Relaxed structures: I-42m Cu2HgSiTe4(001) on P4/nmm AcOBr(001)

1 cell of Cu2HgSiTe4(001) on 2 of AcOBr(001), with [100] along [110]; the film is strained by −0.8% and −0.8% in the plane and +1.1% along its normal. The learned potential PET-MAD placed the film on the substrate, for up to three pairs of terminations. DFT then relaxed up to 6 Å on each side of the interface, with the rest of the substrate held and the rest of the film rigid, and the same atoms of each slab alone.

The interface (12 Ac, 12 Br, 8 Cu, 4 Hg, 12 O, 4 Si and 16 Te atoms), relaxed in r2SCAN+rVV10:
68
Lattice="4.2947 4.2947 0 -4.2947 4.2947 0 0 0 57.6" pbc="T T F"
Br -2.155 4.301 6.807
Br 2.14 4.301 6.807
Ac 0.003 2.153 8.364
Ac 0.003 6.448 8.364
O -2.142 2.152 9.591
O 2.153 2.152 9.591
O -4.287 4.298 9.592
O 0.008 4.298 9.592
Ac -2.143 4.298 10.835
Ac 2.152 4.298 10.835
Br 0 2.147 12.295
Br 0 6.442 12.295
Br -2.147 4.295 14.316
Br 2.147 4.295 14.316
Ac 0 2.147 15.807
Ac 0 6.442 15.807
O 0 0 17.054
O -2.147 2.147 17.054
O 2.147 2.147 17.054
O 0 4.295 17.054
Ac -2.147 4.295 18.301
Ac 2.147 4.295 18.301
Br 0 2.147 19.792
Br 0 6.442 19.792
Br -2.147 4.295 21.813
Br 2.147 4.295 21.813
Ac 0 2.145 23.293
Ac 0.001 6.444 23.294
O -2.145 2.147 24.546
O -4.293 4.295 24.523
O 0.001 4.294 24.545
O -2.146 6.442 24.528
Ac -2.144 4.296 25.778
Ac 2.145 4.292 25.778
Br 0.05 2.07 27.282
Br -0.047 6.518 27.28
Cu 2.126 2.143 29.135
Te -1.981 4.078 29.777
Te 1.984 4.507 29.777
Si 0.002 4.298 31.344
Hg 0.001 0.001 31.398
Te 0.009 2.338 32.975
Te -0.011 6.255 32.976
Cu 2.145 2.148 34.326
Cu -2.148 2.152 34.325
Te -2.321 4.301 35.697
Te 2.335 4.295 35.691
Si -4.291 4.294 37.305
Hg 0.01 4.291 37.304
Te -0.004 1.966 38.917
Te 0.002 6.617 38.913
Cu 2.146 2.152 40.283
Cu 2.145 6.443 40.285
Te -1.96 4.295 41.649
Te 1.973 4.301 41.655
Hg -4.285 4.291 43.263
Si 0.004 4.294 43.264
Te 0.003 2.322 44.872
Te -0.005 6.261 44.876
Cu 2.145 2.148 46.244
Cu -2.148 2.152 46.242
Te -2.293 4.286 47.611
Te 2.3 4.31 47.607
Si 0.002 8.585 49.176
Hg 0.003 4.289 49.346
Te 0.264 1.878 50.853
Cu -2.138 2.147 50.888
Te -0.244 6.699 50.853

The strained slab of I-42m Cu2HgSiTe4(001) alone (8 Cu, 4 Hg, 4 Si and 16 Te atoms), relaxed in r2SCAN+rVV10:
32
Lattice="4.2947 4.2947 0 -4.2947 4.2947 0 0 0 34.56" pbc="T T F"
Cu 2.149 2.151 6.653
Te -1.902 4.053 6.706
Te 1.91 4.543 6.705
Hg -4.292 4.293 8.265
Si 0.005 4.296 8.376
Te 0.016 2.302 9.959
Te -0.01 6.288 9.961
Cu -2.144 2.15 11.321
Cu -2.146 6.441 11.323
Te -2.317 4.299 12.694
Te 2.339 4.293 12.687
Si -4.287 4.292 14.302
Hg 0.014 4.289 14.301
Te 0 1.965 15.914
Te 0.007 6.615 15.91
Cu -2.146 2.147 17.281
Cu 2.151 2.15 17.28
Te -1.956 4.293 18.646
Te 1.978 4.299 18.652
Hg -4.281 4.289 20.26
Si 0.008 4.292 20.261
Te 0.007 2.321 21.869
Te 0 6.26 21.872
Cu -2.144 2.15 23.239
Cu -2.146 6.441 23.24
Te -2.289 4.284 24.607
Te 2.304 4.308 24.603
Si -4.288 4.289 26.173
Hg 0.008 4.287 26.343
Te 0.268 1.876 27.849
Te -0.24 6.698 27.849
Cu -2.133 2.145 27.885
